Relaxed structures from a DFT study of O on Si's site at the coherent twin boundary on (111) in SiC (F-43m)

They can include metastable forms and reference structures, such as a clean host or a free molecule. Learned potentials proposed many of the starting structures, and made any amorphous part.

A guest at one site (C168OSi167), relaxed in r2SCAN:
336
Lattice="9.2414 -5.3355 0 0 10.671 0 0 0 35.2273" pbc="T T T"
C 3.096 -0.009 1.835
C 7.686 -2.659 1.859
C 0.004 0.004 1.872
C 6.164 0.003 1.87
C 1.538 2.662 1.872
C 4.619 2.661 1.873
C 7.703 2.671 1.878
C 0.003 5.341 1.881
C 3.079 5.332 1.878
C 6.158 5.33 1.881
C 1.545 8.008 1.873
C 4.619 7.999 1.87
Si 9.232 -3.551 2.491
Si 1.56 -0.873 2.463
Si 4.63 -0.895 2.494
Si 7.702 -0.885 2.505
Si 3.077 1.753 2.463
Si 6.162 1.778 2.502
Si 1.539 4.441 2.507
Si 4.614 4.434 2.506
Si 7.705 4.45 2.507
Si 0.007 7.126 2.506
Si 3.081 7.113 2.502
Si 6.158 7.111 2.505
C 9.026 -3.432 4.315
C 1.67 -0.792 4.347
C 3.061 1.617 4.347
C 4.654 -0.908 4.386
C 7.7 -0.856 4.394
C 6.16 1.784 4.39
C 1.534 4.437 4.396
C 4.589 4.392 4.394
C 7.706 4.456 4.396
C 3.076 7.112 4.39
C 6.132 7.098 4.395
C 0.031 7.168 4.394
O 1.87 0.699 4.755
Si 3.127 -1.782 5.025
Si 6.177 -1.788 5.022
Si 9.232 -1.759 5.033
Si 4.647 0.85 5.025
Si 7.713 0.922 5.023
Si 3.025 3.476 5.029
Si 6.159 3.552 5.025
Si 1.544 6.229 5.025
Si 4.598 6.198 5.023
Si 7.679 6.223 5.033
Si 0.042 8.981 5.029
C 3.089 -1.777 6.907
C 6.167 -1.782 6.91
C 9.239 -1.771 6.917
C 4.624 0.882 6.907
C 7.705 0.898 6.908
C 3.072 3.541 6.91
C 6.159 3.556 6.91
C 1.54 6.227 6.91
C 4.615 6.217 6.908
C 7.694 6.224 6.917
C 0.01 8.909 6.91
C 1.535 0.892 7.171
Si 7.704 -2.669 7.549
Si 6.167 -0.001 7.543
Si 4.619 2.66 7.543
Si 7.705 2.675 7.539
Si 0 5.341 7.546
Si 3.077 5.329 7.539
Si 6.156 5.334 7.546
Si 1.546 8.009 7.543
Si 4.625 7.999 7.543
Si 3.092 -0.006 7.558
Si 1.531 2.682 7.565
Si 9.224 5.337 7.565
C 7.702 -2.668 9.442
C 6.165 0 9.436
C 4.619 2.666 9.437
C 7.702 2.67 9.434
C -0.001 5.34 9.438
C 3.08 5.334 9.434
C 6.157 5.335 9.438
C 1.542 8.006 9.437
C 4.623 8.001 9.436
C 3.094 -0.007 9.457
C 1.538 2.683 9.462
C 9.227 5.331 9.462
Si 3.085 -1.781 10.07
Si 6.162 -1.779 10.064
Si 9.239 -1.773 10.073
Si 1.54 0.89 10.061
Si 4.625 0.888 10.07
Si 7.702 0.892 10.063
Si 3.081 3.56 10.07
Si 6.16 3.557 10.062
Si 9.24 3.556 10.07
Si 1.541 6.226 10.062
Si 4.619 6.224 10.063
Si 7.695 6.225 10.073
C 6.162 3.558 11.95
C 1.541 6.225 11.95
C 7.698 -4.444 11.957
C 6.16 -1.777 11.951
C 9.238 -1.776 11.957
C 1.54 0.89 11.952
C 4.623 0.891 11.955
C 7.701 0.891 11.95
C 3.083 3.559 11.955
C 4.62 6.225 11.95
C 0 8.89 11.955
C 3.081 8.89 11.955
Si 6.159 -3.555 12.581
Si 1.54 -0.888 12.58
Si 4.62 -0.888 12.58
Si 7.699 -0.887 12.581
Si 0 1.779 12.58
Si 3.08 1.779 12.58
Si 6.162 1.78 12.581
Si 1.54 4.447 12.58
Si 4.622 4.447 12.58
Si 7.701 4.447 12.58
Si 0 7.113 12.58
Si 3.08 7.113 12.581
C 6.16 -3.556 14.468
C 1.54 -0.889 14.467
C 4.62 -0.888 14.467
C 7.7 -0.888 14.468
C 0 1.78 14.467
C 3.081 1.779 14.467
C 6.162 1.78 14.467
C 1.54 4.447 14.467
C 4.622 4.447 14.467
C 7.701 4.447 14.467
C 0 7.114 14.467
C 3.08 7.114 14.467
Si 4.62 -2.667 15.095
Si 7.701 -2.667 15.094
Si 0 0.001 15.094
Si 3.08 0.001 15.094
Si 6.16 0.001 15.095
Si 1.54 2.668 15.094
Si 4.621 2.669 15.094
Si 7.702 2.669 15.094
Si 0 5.336 15.094
Si 3.081 5.336 15.094
Si 6.161 5.337 15.094
Si 1.54 8.004 15.094
C 4.62 -2.667 16.981
C 7.701 -2.667 16.981
C 0 0.001 16.981
C 3.08 0.001 16.981
C 6.161 0.001 16.981
C 1.54 2.669 16.981
C 4.621 2.669 16.981
C 7.701 2.669 16.981
C 0 5.336 16.981
C 3.081 5.336 16.981
C 6.161 5.337 16.981
C 1.54 8.004 16.981
Si 7.701 -4.445 17.608
Si 3.08 -1.778 17.608
Si 6.161 -1.778 17.608
Si 1.54 0.89 17.608
Si 4.62 0.89 17.608
Si 7.701 0.89 17.608
Si 0 3.558 17.608
Si 3.08 3.558 17.608
Si 6.161 3.558 17.608
Si 1.54 6.225 17.608
Si 4.621 6.226 17.608
Si 0 8.893 17.608
C 7.701 -4.445 19.495
C 3.08 -1.778 19.495
C 6.161 -1.778 19.495
C 1.54 0.89 19.495
C 4.621 0.89 19.495
C 7.701 0.89 19.495
C 0 3.558 19.495
C 3.081 3.558 19.495
C 6.161 3.558 19.495
C 1.54 6.225 19.495
C 4.621 6.226 19.495
C 0 8.893 19.495
Si 6.161 -3.556 20.121
Si 1.54 -0.888 20.121
Si 4.621 -0.888 20.121
Si 7.701 -0.889 20.121
Si 0 1.779 20.121
Si 3.08 1.779 20.121
Si 6.161 1.779 20.121
Si 1.54 4.447 20.121
Si 4.621 4.447 20.121
Si 7.701 4.447 20.121
Si 0 7.115 20.121
Si 3.081 7.115 20.121
C 6.161 -3.556 22.008
C 1.54 -0.889 22.008
C 4.621 -0.889 22.008
C 7.701 -0.889 22.008
C 0 1.779 22.008
C 3.081 1.779 22.008
C 6.161 1.779 22.008
C 1.54 4.447 22.008
C 4.621 4.447 22.008
C 7.701 4.447 22.008
C 0 7.115 22.008
C 3.081 7.115 22.008
Si 4.621 -2.667 22.635
Si 7.701 -2.667 22.635
Si 0 0.001 22.635
Si 3.081 0.001 22.635
Si 6.161 0.001 22.635
Si 1.54 2.668 22.635
Si 4.621 2.668 22.635
Si 7.701 2.668 22.635
Si 0 5.336 22.635
Si 3.081 5.336 22.635
Si 6.161 5.336 22.635
Si 1.54 8.004 22.635
C 4.621 -2.667 24.521
C 7.701 -2.667 24.521
C 0 0 24.521
C 3.081 0 24.521
C 6.161 0 24.521
C 1.54 2.668 24.521
C 4.621 2.668 24.521
C 7.702 2.668 24.521
C 0 5.336 24.521
C 3.081 5.336 24.521
C 6.161 5.336 24.521
C 1.541 8.004 24.521
Si 7.701 -4.446 25.153
Si 3.081 -1.778 25.152
Si 6.161 -1.778 25.152
Si 1.54 0.89 25.152
Si 4.621 0.89 25.152
Si 7.702 0.89 25.152
Si 0 3.557 25.153
Si 3.081 3.557 25.152
Si 6.161 3.557 25.153
Si 1.541 6.225 25.153
Si 4.621 6.225 25.152
Si 0 8.893 25.152
C 7.701 -4.446 27.045
C 3.081 -1.778 27.044
C 6.161 -1.778 27.044
C 1.54 0.89 27.044
C 4.621 0.889 27.044
C 7.702 0.89 27.044
C 0 3.557 27.045
C 3.081 3.557 27.044
C 6.161 3.557 27.045
C 1.541 6.225 27.045
C 4.621 6.225 27.044
C 0.001 8.893 27.044
Si 4.621 -2.668 27.669
Si 7.701 -2.668 27.67
Si 0 0 27.67
Si 3.081 0 27.669
Si 6.161 0 27.669
Si 1.54 2.668 27.67
Si 4.621 2.668 27.669
Si 7.702 2.668 27.669
Si 0 5.336 27.67
Si 3.081 5.335 27.669
Si 6.161 5.336 27.67
Si 1.541 8.003 27.669
C 4.621 -2.668 29.555
C 7.701 -2.667 29.556
C 0 0 29.556
C 3.08 0 29.555
C 6.162 0 29.555
C 1.54 2.668 29.556
C 4.621 2.668 29.556
C 7.702 2.668 29.556
C 0 5.336 29.556
C 3.081 5.335 29.556
C 6.161 5.335 29.556
C 1.541 8.003 29.556
Si 6.161 -3.557 30.183
Si 1.54 -0.889 30.182
Si 4.621 -0.889 30.181
Si 7.701 -0.889 30.183
Si -0.001 1.779 30.184
Si 3.081 1.779 30.182
Si 6.162 1.779 30.182
Si 1.54 4.446 30.184
Si 4.621 4.446 30.184
Si 7.701 4.446 30.184
Si 0.001 7.114 30.184
Si 3.081 7.113 30.182
C 6.16 -3.557 32.071
C 9.24 -3.556 32.071
C 1.54 -0.89 32.069
C 4.62 -0.889 32.066
C 7.701 -0.889 32.071
C 3.081 1.779 32.069
C 6.163 1.779 32.069
C 1.54 4.446 32.071
C 4.621 4.445 32.071
C 7.701 4.446 32.071
C 0.001 7.114 32.071
C 3.081 7.111 32.069
Si 7.7 -4.446 32.699
Si 6.159 -1.777 32.694
Si 1.54 0.89 32.694
Si 4.623 0.89 32.691
Si 7.702 0.89 32.699
Si -0.001 3.558 32.699
Si 3.08 3.557 32.698
Si 6.162 3.557 32.699
Si 1.541 6.224 32.699
Si 4.621 6.223 32.699
Si 0 8.893 32.698
Si 3.081 8.89 32.691
C 7.699 -4.446 34.586
C 6.156 -1.776 34.579
C 9.24 -1.777 34.586
C 1.541 0.889 34.58
C 4.625 0.89 34.575
C 7.703 0.89 34.587
C 3.079 3.556 34.586
C 6.161 3.556 34.587
C 1.541 6.225 34.587
C 4.621 6.222 34.587
C 0 8.894 34.586
C 3.081 8.888 34.575
Si 7.694 -2.664 35.207
Si 0 0.003 35.21
Si 3.087 -0.004 35.189
Si 6.162 0.001 35.21
Si 1.538 2.667 35.21
Si 4.621 2.666 35.209
Si 7.702 2.669 35.216
Si 0.001 5.337 35.218
Si 3.08 5.334 35.216
Si 6.16 5.334 35.218
Si 1.542 8.004 35.209
Si 4.62 8.002 35.21

A guest at one site (C168OSi167), relaxed in r2SCAN:
336
Lattice="9.2414 -5.3355 0 0 10.671 0 0 0 35.2273" pbc="T T T"
C 7.701 -2.685 1.881
C 3.081 -0.016 1.881
C 6.162 -0.017 1.881
C 1.541 2.651 1.881
C 4.622 2.651 1.881
C 7.703 2.651 1.881
C 0.001 5.318 1.881
C 3.081 5.319 1.882
C 6.161 5.318 1.881
C 1.542 7.987 1.881
C 4.621 7.987 1.881
C 0 10.654 1.881
Si 4.621 -0.906 2.509
Si 7.702 -0.907 2.509
Si 0 1.761 2.509
Si 3.081 1.762 2.51
Si 6.162 1.761 2.509
Si 1.541 4.429 2.511
Si 4.621 4.429 2.511
Si 7.701 4.428 2.509
Si 0.003 7.095 2.509
Si 3.081 7.096 2.51
Si 6.16 7.095 2.509
Si 1.541 9.765 2.509
C 4.621 -0.911 4.396
C 7.702 -0.913 4.397
C 0 1.757 4.396
C 3.081 1.757 4.397
C 6.163 1.757 4.396
C 1.542 4.423 4.399
C 4.62 4.423 4.399
C 7.701 4.423 4.397
C 0.004 7.089 4.397
C 3.081 7.091 4.399
C 6.158 7.089 4.397
C 1.541 9.76 4.396
Si 6.161 -1.804 5.022
Si 1.54 0.868 5.024
Si 4.622 0.868 5.024
Si 7.704 0.866 5.022
Si 0.002 3.533 5.027
Si 3.081 3.534 5.028
Si 6.161 3.533 5.027
Si 1.545 6.199 5.031
Si 4.618 6.199 5.031
Si 7.699 6.202 5.022
Si 0.001 8.867 5.022
Si 3.081 8.869 5.024
C 6.162 -1.81 6.906
C 1.539 0.863 6.911
C 4.623 0.863 6.911
C 7.706 0.863 6.906
C 0.003 3.53 6.915
C 3.081 3.527 6.917
C 6.159 3.53 6.915
C 1.547 6.193 6.923
C 4.615 6.193 6.923
C 7.698 6.198 6.906
C 0.001 8.861 6.906
C 3.081 8.864 6.91
Si 7.704 -2.696 7.543
Si 3.081 -0.029 7.538
Si 6.168 -0.031 7.532
Si 7.7 2.64 7.543
Si 0.002 5.308 7.547
Si 6.16 5.308 7.548
Si 9.236 5.304 7.532
Si 1.542 7.974 7.545
Si 4.62 7.974 7.545
Si 1.544 2.641 7.553
Si 4.618 2.641 7.553
Si 3.081 5.292 7.572
C 7.707 -2.697 9.435
C 3.081 -0.029 9.427
C 6.176 -0.039 9.413
C 7.697 2.638 9.435
C 0.004 5.308 9.439
C 6.158 5.308 9.439
C 9.228 5.297 9.413
C 1.542 7.971 9.438
C 4.62 7.971 9.438
C 1.542 2.634 9.452
C 4.62 2.634 9.452
C 3.081 5.272 9.492
Si 1.534 0.851 10.038
Si 4.629 0.851 10.038
Si 6.166 -1.809 10.057
Si 7.703 0.861 10.061
Si 0.002 3.532 10.069
Si 3.081 3.468 10.142
Si 6.16 3.532 10.069
Si 9.238 3.527 10.057
Si 1.541 6.193 10.074
Si 4.621 6.193 10.074
Si 7.701 6.197 10.061
Si 3.081 8.867 10.059
C 6.173 -1.812 11.943
C 1.333 0.754 11.856
C 4.829 0.754 11.856
C 7.719 0.873 11.948
C 9.231 3.524 11.943
C 7.684 6.209 11.948
C 3.081 8.874 11.944
C 0 3.548 11.956
C 6.162 3.548 11.956
C 1.545 6.211 11.957
C 4.617 6.212 11.957
C 3.081 3.525 12.12
Si 9.227 -3.562 12.575
Si 4.627 -0.918 12.565
Si 7.698 -0.898 12.575
Si 6.176 1.774 12.575
Si 7.706 4.438 12.575
Si 1.514 4.452 12.614
Si 4.648 4.452 12.614
Si 0.002 7.099 12.577
Si 3.081 7.105 12.578
Si 6.161 7.099 12.577
Si 1.536 9.753 12.565
O 3.08 2.155 12.851
C 1.543 -0.862 14.445
C 4.619 -0.862 14.445
C 3.081 1.943 14.386
C 6.163 -3.53 14.465
C 9.24 -3.533 14.461
C 7.698 -0.867 14.464
C 6.163 1.802 14.461
C 1.52 4.492 14.486
C 4.642 4.492 14.486
C 7.706 4.469 14.464
C -0.001 7.141 14.465
C 3.081 7.136 14.464
Si 3.081 0.067 14.998
Si 4.619 -2.639 15.086
Si 7.7 -2.642 15.09
Si 0.005 0.025 15.084
Si 6.157 0.025 15.084
Si 9.227 0.036 15.102
Si 1.513 2.724 15.09
Si 4.649 2.724 15.09
Si 7.703 2.694 15.09
Si 3.081 5.365 15.099
Si 6.176 5.372 15.102
Si 1.543 8.032 15.086
C 3.081 0.063 16.918
C 4.621 -2.635 16.971
C 7.703 -2.64 16.978
C 0.003 0.027 16.972
C 6.159 0.027 16.972
C 9.237 0.032 16.985
C 1.54 2.7 16.974
C 4.622 2.7 16.974
C 7.701 2.695 16.978
C 3.081 5.366 16.982
C 6.167 5.368 16.985
C 1.541 8.036 16.971
Si 7.706 -4.417 17.607
Si 3.081 -1.733 17.576
Si 6.162 -1.75 17.602
Si 9.239 -1.747 17.606
Si 1.541 0.922 17.59
Si 4.621 0.922 17.59
Si 7.697 0.918 17.607
Si 3.081 3.587 17.603
Si 6.164 3.588 17.606
Si 1.54 6.257 17.605
Si 4.622 6.257 17.605
Si 0 8.921 17.602
C 7.704 -4.421 19.493
C 6.162 -1.753 19.489
C 3.081 -1.742 19.472
C 1.543 0.915 19.481
C 4.619 0.915 19.481
C 7.699 0.915 19.493
C 0.001 3.583 19.492
C 3.081 3.583 19.49
C 6.161 3.583 19.492
C 1.54 6.253 19.49
C 4.622 6.253 19.49
C 0 8.918 19.489
Si 6.163 -3.532 20.119
Si 1.541 -0.862 20.112
Si 4.621 -0.862 20.112
Si 7.701 -0.865 20.119
Si 0.003 1.803 20.117
Si 3.081 1.803 20.114
Si 6.159 1.803 20.117
Si 1.541 4.472 20.118
Si 4.621 4.472 20.118
Si 7.702 4.471 20.119
Si -0.001 7.139 20.119
Si 3.081 7.145 20.11
C 6.162 -3.537 22.006
C 1.541 -0.868 22.001
C 4.621 -0.868 22.001
C 7.702 -0.869 22.006
C 0.002 1.798 22.005
C 3.081 1.799 22.003
C 6.16 1.798 22.005
C 1.541 4.467 22.005
C 4.621 4.467 22.005
C 7.702 4.466 22.006
C 0 7.134 22.006
C 3.081 7.138 22
Si 4.621 -2.647 22.631
Si 7.703 -2.649 22.633
Si 0.001 0.019 22.632
Si 3.081 0.019 22.631
Si 6.161 0.019 22.632
Si 1.542 2.687 22.632
Si 4.62 2.687 22.632
Si 7.701 2.687 22.633
Si 0 5.355 22.633
Si 3.081 5.357 22.631
Si 6.162 5.355 22.633
Si 1.541 8.024 22.631
C 4.621 -2.653 24.519
C 7.702 -2.654 24.52
C 0.001 0.014 24.519
C 3.081 0.014 24.518
C 6.161 0.014 24.519
C 1.541 2.682 24.519
C 4.621 2.682 24.519
C 7.701 2.682 24.52
C 0.001 5.35 24.52
C 6.162 5.35 24.52
C 3.081 5.351 24.518
C 1.541 8.018 24.519
Si 7.702 -4.433 25.153
Si 3.081 -1.765 25.152
Si 6.162 -1.765 25.152
Si 1.541 0.903 25.152
Si 4.621 0.903 25.152
Si 7.701 0.902 25.153
Si 0.001 3.57 25.153
Si 3.081 3.571 25.152
Si 6.161 3.57 25.153
Si 1.541 6.239 25.152
Si 4.621 6.239 25.152
Si 0.001 8.906 25.152
C 7.702 -4.438 27.046
C 3.081 -1.771 27.045
C 6.162 -1.771 27.045
C 1.541 0.897 27.045
C 4.621 0.897 27.045
C 7.702 0.897 27.046
C 0.001 3.565 27.046
C 3.081 3.565 27.045
C 6.161 3.565 27.046
C 1.541 6.233 27.045
C 4.621 6.233 27.045
C 0.001 8.9 27.045
Si 4.621 -2.661 27.672
Si 7.702 -2.661 27.672
Si 0.001 0.007 27.672
Si 3.081 0.007 27.672
Si 6.161 0.007 27.672
Si 1.541 2.675 27.672
Si 4.621 2.675 27.672
Si 7.702 2.675 27.672
Si 0.001 5.343 27.672
Si 3.081 5.343 27.672
Si 6.161 5.343 27.672
Si 1.541 8.01 27.672
C 4.621 -2.666 29.559
C 7.702 -2.666 29.559
C 0.001 0.002 29.559
C 3.081 0.002 29.559
C 6.161 0.002 29.559
C 1.541 2.669 29.559
C 4.621 2.669 29.559
C 7.702 2.669 29.559
C 0.001 5.337 29.559
C 3.081 5.337 29.559
C 6.161 5.337 29.559
C 1.541 8.005 29.559
Si 6.161 -3.556 30.188
Si 1.541 -0.889 30.188
Si 4.621 -0.889 30.188
Si 7.702 -0.889 30.188
Si 0.001 1.779 30.188
Si 3.081 1.779 30.188
Si 6.162 1.779 30.188
Si 1.541 4.447 30.188
Si 4.621 4.447 30.188
Si 7.702 4.447 30.188
Si 0.001 7.115 30.188
Si 3.081 7.115 30.188
C 4.621 -0.894 32.076
C 7.702 -0.894 32.076
C 0.001 1.774 32.076
C 3.081 1.774 32.076
C 6.162 1.774 32.076
C 1.541 4.442 32.076
C 4.621 4.442 32.076
C 7.702 4.442 32.076
C 0.001 7.11 32.076
C 3.081 7.11 32.076
C 6.161 7.11 32.076
C 1.541 9.777 32.076
Si 6.161 -1.784 32.704
Si 1.541 0.884 32.704
Si 4.621 0.884 32.704
Si 7.702 0.884 32.704
Si 0.001 3.551 32.704
Si 3.081 3.552 32.705
Si 6.162 3.551 32.704
Si 1.541 6.219 32.705
Si 4.621 6.219 32.705
Si 7.702 6.219 32.704
Si 0.001 8.887 32.704
Si 3.081 8.887 32.704
C 6.161 -1.789 34.592
C 1.541 0.879 34.592
C 4.621 0.879 34.592
C 7.702 0.879 34.592
C 0 3.546 34.592
C 3.081 3.547 34.592
C 6.162 3.546 34.592
C 1.541 6.214 34.592
C 4.621 6.214 34.592
C 7.702 6.214 34.592
C 0.001 8.882 34.592
C 3.081 8.882 34.592
Si 7.701 -2.68 35.221
Si 3.081 -0.011 35.22
Si 6.162 -0.012 35.221
Si 1.541 2.656 35.221
Si 4.621 2.656 35.221
Si 7.702 2.656 35.221
Si 0.001 5.324 35.221
Si 3.081 5.324 35.221
Si 6.161 5.324 35.221
Si 1.541 7.992 35.221
Si 4.621 7.992 35.221
Si 0 10.66 35.221
